Relaxed point defects in ScHf6N8 (Fm-3m)

Each is one defect in a periodic cell, named by the atoms that it adds and removes. Nearby atoms may have rearranged, and its site needn't be the most stable one. Unless it was free, the lattice is the bulk crystal's, which may come from another functional.

One interstitial Al atom (AlHf30N40Sc5), relaxed in r2SCAN with the lattice free:
76
Lattice="8.9732 0 0 -13.4598 -4.4847 -8.9693 13.4598 8.9693 -4.4847" pbc="T T T"
N 4.486 4.476 -11.339
N 8.973 4.477 -11.297
N -2.246 2.241 -11.218
Hf -0.001 2.211 -11.192
N 2.245 2.241 -11.218
Hf 4.486 2.182 -11.165
Hf 2.179 4.482 -11.162
Hf 6.793 4.482 -11.162
N -0.001 -0.021 -11.136
N -8.974 -2.367 -8.971
N -4.487 -2.326 -8.973
Hf -6.667 -2.191 -8.977
Hf -2.308 -2.191 -8.977
N -2.174 -0.021 -8.966
Sc -0.001 -0.028 -8.965
N 2.173 -0.021 -8.966
N -0.001 2.135 -8.966
Hf 2.236 2.217 -8.975
Hf 6.736 2.217 -8.975
N 4.486 2.304 -8.985
Sc 4.486 4.47 -9
N 6.659 4.471 -8.992
N 11.286 4.471 -8.992
N 13.459 6.641 -8.992
N -0.001 -0.014 -6.8
N 4.486 4.47 -6.837
Hf 6.722 4.48 -6.754
Hf 11.223 4.48 -6.754
Hf 8.973 6.67 -6.789
Hf 13.459 6.697 -6.76
N -6.733 -2.247 -6.736
Hf -4.487 -2.221 -6.706
N -2.241 -2.247 -6.736
Hf -0.001 -2.194 -6.678
Hf -2.251 -0.004 -6.712
Hf 2.25 -0.004 -6.712
Hf -0.001 2.238 -6.733
N 2.243 2.238 -6.733
Hf 4.486 2.238 -6.733
N 6.729 2.238 -6.733
N 8.973 4.49 -6.667
N 11.214 6.723 -6.73
N 15.705 6.723 -6.73
N 4.486 0.006 -6.63
Hf -6.73 -2.247 -4.491
N -4.487 -2.165 -4.474
Hf -2.244 -2.247 -4.491
N -2.314 0.006 -4.474
N 2.313 0.006 -4.474
Sc 4.486 0.006 -4.467
N 4.486 2.172 -4.481
Hf 2.236 2.259 -4.492
Hf 6.736 2.259 -4.492
N 8.973 2.341 -4.501
N 6.799 4.497 -4.501
Sc 8.973 4.504 -4.502
N 11.146 4.497 -4.501
Hf 11.28 6.667 -4.489
Hf 15.639 6.667 -4.489
N 13.459 6.802 -4.494
N 17.946 6.844 -4.496
Hf 2.179 -0.006 -2.305
Hf 6.793 -0.006 -2.305
Hf 4.486 2.294 -2.301
Hf 8.973 2.265 -2.274
N 8.973 4.497 -2.331
N -0.001 -0.001 -2.169
N 6.727 2.235 -2.248
N 11.218 2.235 -2.248
Hf 6.729 4.48 -2.249
Hf 11.216 4.48 -2.249
N 4.486 0 -2.128
Sc -0.001 -0.004 -0.006
N 2.322 -0.004 -0.006
Al 4.486 -0.004 -0.006
N 6.65 -0.004 -0.006
